Relaxed surfaces of Hf4AsC3 (P63/mmc)

Miller indices refer to the conventional cell with roughly a = 3.3 Å, c = 23.2 Å. A slab's termination, or an adsorbate's site, needn't be the most stable one. Unless it was free, the lattice is the bulk crystal's, which may come from another functional.

A (0001) slab (4 As, 12 C and 16 Hf atoms), relaxed in r2SCAN:
32
Lattice="3.3639 0 0 0 5.8264 0 0 0 38.0187" pbc="T T F"
As 1.682 1.086 7.441
Hf 0 0.026 9.389
Hf 1.682 2.853 9.424
C 1.682 4.856 10.524
C 0 1.935 10.563
Hf 1.682 0.957 11.989
Hf 0 3.885 11.965
C 1.682 2.908 13.254
C 0 5.816 13.258
Hf 0 1.937 14.533
Hf 1.682 4.847 14.53
C 1.682 0.965 15.954
C 0 3.877 15.958
Hf 1.682 2.907 17.107
Hf 0 5.819 17.107
As 0 1.937 19.009
As 1.682 4.851 19.01
Hf 1.682 2.906 20.912
Hf 0 5.82 20.912
C 1.682 0.964 22.06
C 0 3.878 22.064
Hf 0 1.934 23.488
Hf 1.682 4.85 23.486
C 1.682 2.903 24.76
C 0 5.821 24.765
Hf 0 3.87 26.03
Hf 1.682 0.971 26.054
C 0 1.943 27.495
C 1.682 4.848 27.456
Hf 1.682 2.939 28.63
Hf 0 5.766 28.595
As 0 3.999 30.578

A (0001) slab (2 As, 6 C and 8 Hf atoms), relaxed in r2SCAN with the first 9 atoms held:
16
Lattice="3.3639 0 0 -1.6819 2.9132 0 0 0 36.1157" pbc="T T F"
Hf 1.682 0.971 12.632
C 0 1.942 14.052
Hf 0 0 15.203
As 1.682 0.971 17.106
Hf 0 0 19.009
C 0 1.942 20.16
Hf 1.682 0.971 21.581
C 0 0 22.861
Hf 0 1.942 24.141
Hf 0 0 7.535
C 1.682 0.971 8.623
Hf 0 1.942 10.083
C 0 0 11.358
C 1.682 0.971 25.552
Hf 0 0 26.722
As 0 1.942 28.835

A (10-10) slab (8 As, 24 C and 32 Hf atoms), relaxed in r2SCAN with the first 40 atoms held:
64
Lattice="3.3639 0 0 0 23.0187 0 0 0 31.5082" pbc="T T F"
Hf 1.682 1.28 12.355
Hf 1.682 10.229 12.355
C 1.682 14.21 12.355
C 1.682 20.318 12.355
C 0 2.701 13.326
C 0 8.809 13.326
Hf 0 12.789 13.326
As 0 17.264 13.326
Hf 0 21.739 13.326
C 1.682 0 14.298
Hf 1.682 3.852 14.298
Hf 1.682 7.658 14.298
C 1.682 11.509 14.298
Hf 1.682 15.361 14.298
Hf 1.682 19.167 14.298
Hf 0 1.28 15.269
As 0 5.755 15.269
Hf 0 10.229 15.269
C 0 14.21 15.269
C 0 20.318 15.269
C 1.682 2.701 16.24
C 1.682 8.809 16.24
Hf 1.682 12.789 16.24
As 1.682 17.264 16.24
Hf 1.682 21.739 16.24
C 0 0 17.211
Hf 0 3.852 17.211
Hf 0 7.658 17.211
C 0 11.509 17.211
Hf 0 15.361 17.211
Hf 0 19.167 17.211
Hf 1.682 1.28 18.182
As 1.682 5.755 18.182
Hf 1.682 10.229 18.182
C 1.682 14.21 18.182
C 1.682 20.318 18.182
C 0 2.701 19.153
C 0 8.809 19.153
Hf 0 12.789 19.153
Hf 0 21.739 19.153
As 0 17.264 7.167
Hf 1.682 15.47 8.523
Hf 1.682 19.058 8.523
C 0 14.293 9.439
C 0 20.236 9.439
As 1.682 17.264 10.396
Hf 1.682 12.877 10.553
Hf 1.682 21.651 10.553
C 0 0.001 11.359
C 0 11.509 11.359
Hf 0 15.405 11.419
Hf 0 19.123 11.419
C 1.682 -0.001 20.149
Hf 1.682 3.896 20.089
Hf 1.682 7.614 20.089
C 1.682 11.51 20.149
Hf 0 1.368 20.955
Hf 0 10.142 20.955
As 0 5.755 21.113
C 1.682 2.783 22.069
C 1.682 8.726 22.069
Hf 0 3.96 22.985
Hf 0 7.549 22.985
As 1.682 5.755 24.341

A (10-12) slab (8 As, 24 C and 32 Hf atoms), relaxed in r2SCAN with the first 40 atoms held:
64
Lattice="3.3639 0 0 0 23.7447 0 0 0 31.011" pbc="T T F"
Hf 1.682 8.249 11.897
Hf 0 13.462 12.214
C 0 6.633 12.489
Hf 0 22.603 12.525
Hf 1.682 19.883 12.838
C 1.682 12.108 12.873
Hf 1.682 5.279 13.148
Hf 0 17.151 13.148
Hf 0 10.492 13.466
As 0 3.196 13.623
C 1.682 23.742 13.815
C 1.682 9.013 14.093
C 0 20.885 14.093
C 1.682 18.029 14.372
As 0 14.83 14.564
Hf 0 7.534 14.721
Hf 0 0.875 15.039
Hf 1.682 12.747 15.039
C 1.682 5.918 15.313
Hf 1.682 21.888 15.349
C 0 11.393 15.698
Hf 0 19.168 15.662
Hf 0 4.564 15.972
Hf 1.682 16.437 15.972
Hf 1.682 9.777 16.29
As 1.682 2.481 16.447
C 0 23.027 16.639
C 0 8.298 16.918
C 1.682 20.17 16.918
C 0 17.314 17.196
As 1.682 14.115 17.388
Hf 1.682 6.819 17.545
Hf 1.682 0.16 17.863
Hf 0 12.032 17.863
C 0 5.203 18.138
Hf 0 21.173 18.173
C 1.682 10.678 18.522
Hf 1.682 18.453 18.486
Hf 1.682 3.849 18.797
Hf 0 9.062 19.114
Hf 0 18.733 7.646
As 0 16.267 8.443
C 1.682 19.526 8.716
Hf 1.682 14.204 9.463
C 0 12.855 10.016
Hf 0 20.523 10.195
Hf 1.682 17.8 10.288
Hf 1.682 11.224 10.786
C 0 9.73 11.239
C 1.682 21.621 11.265
C 0 18.741 11.528
As 1.682 15.545 11.656
As 0 1.767 19.355
C 1.682 22.315 19.483
C 0 19.435 19.746
C 1.682 7.581 19.772
Hf 0 6.087 20.225
Hf 0 23.256 20.723
Hf 1.682 20.532 20.816
C 1.682 4.456 20.995
Hf 0 3.107 21.548
C 0 21.53 22.295
As 1.682 1.044 22.568
Hf 1.682 22.323 23.365

A (10-11) slab (8 As, 24 C and 32 Hf atoms), relaxed in r2SCAN with the first 35 atoms held:
64
Lattice="3.3639 0 0 1.6819 23.2023 0 0 0 29.9325" pbc="T T F"
C 1.682 13.244 11.933
C 3.364 22.105 12.076
C 3.364 7.763 12.219
Hf 1.682 2.724 12.56
Hf 3.364 11.713 12.718
C 1.682 19.304 12.7
Hf 1.682 6.5 13.038
Hf 3.364 0.051 13.2
As 3.364 16.152 13.28
C 1.682 10.321 13.521
As 3.364 4.49 13.762
Hf 3.364 20.591 13.842
Hf 1.682 14.142 14.005
C 1.682 1.338 14.342
Hf 3.364 8.929 14.324
Hf 1.682 17.918 14.483
C 3.364 12.878 14.824
C 1.682 21.739 14.966
C 1.682 7.398 15.109
Hf 3.364 2.358 15.45
Hf 1.682 11.347 15.609
C 3.364 18.938 15.591
Hf 3.364 6.134 15.928
Hf 3.364 22.887 16.09
As 1.682 15.786 16.17
C 3.364 9.955 16.411
As 1.682 4.124 16.652
Hf 1.682 20.226 16.732
Hf 3.364 13.776 16.895
C 3.364 0.972 17.232
Hf 1.682 8.563 17.214
Hf 3.364 17.552 17.373
C 1.682 12.513 17.714
C 3.364 21.373 17.856
C 3.364 7.032 17.999
As 3.364 16.834 7.131
Hf 1.682 14.937 8.283
Hf 3.364 21.307 8.339
Hf 1.682 18.522 8.595
C 3.364 13.668 9.068
C 1.682 22.433 9.253
C 3.364 19.626 9.757
Hf 1.682 12.118 9.995
As 1.682 16.531 10.337
Hf 1.682 0.388 10.485
C 3.364 10.696 10.652
Hf 1.682 20.882 11.008
Hf 3.364 14.55 11.15
C 3.364 1.673 11.502
Hf 1.682 9.297 11.551
Hf 3.364 18.247 11.582
C 1.682 18.489 18.13
Hf 1.682 2.023 18.316
Hf 3.364 10.979 18.382
Hf 1.682 5.729 18.781
Hf 1.682 22.58 18.842
C 1.682 9.572 19.286
As 3.364 3.752 19.56
Hf 3.364 8.151 19.939
C 1.682 0.693 20.133
C 1.682 6.585 20.878
Hf 3.364 1.734 21.194
Hf 3.364 5.309 21.639
As 1.682 3.351 22.759

A (0001) slab (6 As, 18 C and 24 Hf atoms), relaxed in r2SCAN with the first 27 atoms held:
48
Lattice="5.8264 0 0 2.9132 5.0458 0 0 0 36.1157" pbc="T T F"
Hf 3.884 0 12.632
Hf 0.971 1.682 12.632
Hf 3.884 3.364 12.632
C 1.942 0 14.052
C 4.855 1.682 14.052
C 1.942 3.364 14.052
Hf 0 0 15.203
Hf 2.913 1.682 15.203
Hf 5.826 3.364 15.203
As 3.884 0 17.106
As 0.971 1.682 17.106
As 3.884 3.364 17.106
Hf 0 0 19.009
Hf 2.913 1.682 19.009
Hf 5.826 3.364 19.009
C 1.942 0 20.16
C 4.855 1.682 20.16
C 1.942 3.364 20.16
Hf 3.884 0 21.581
Hf 0.971 1.682 21.581
Hf 3.884 3.364 21.581
C 0 0 22.861
C 2.913 1.682 22.861
C 5.826 3.364 22.861
Hf 1.942 0 24.141
Hf 4.855 1.682 24.141
Hf 1.942 3.364 24.141
Hf 0 0 7.534
Hf 2.913 1.682 7.534
Hf 5.826 3.364 7.534
C 3.884 0 8.624
C 0.971 1.682 8.624
C 3.884 3.364 8.624
Hf 1.942 0 10.081
Hf 4.855 1.682 10.081
Hf 1.942 3.364 10.081
C 0 0 11.359
C 2.913 1.682 11.359
C 5.826 3.364 11.359
C 3.884 0 25.571
C 0.971 1.682 25.552
C 3.884 3.364 25.571
Hf 2.926 1.682 26.705
Hf 5.82 3.375 26.705
Hf 2.907 5.035 26.705
As 1.736 0.357 28.893
As 5.268 1.682 28.893
As 1.736 3.007 28.893
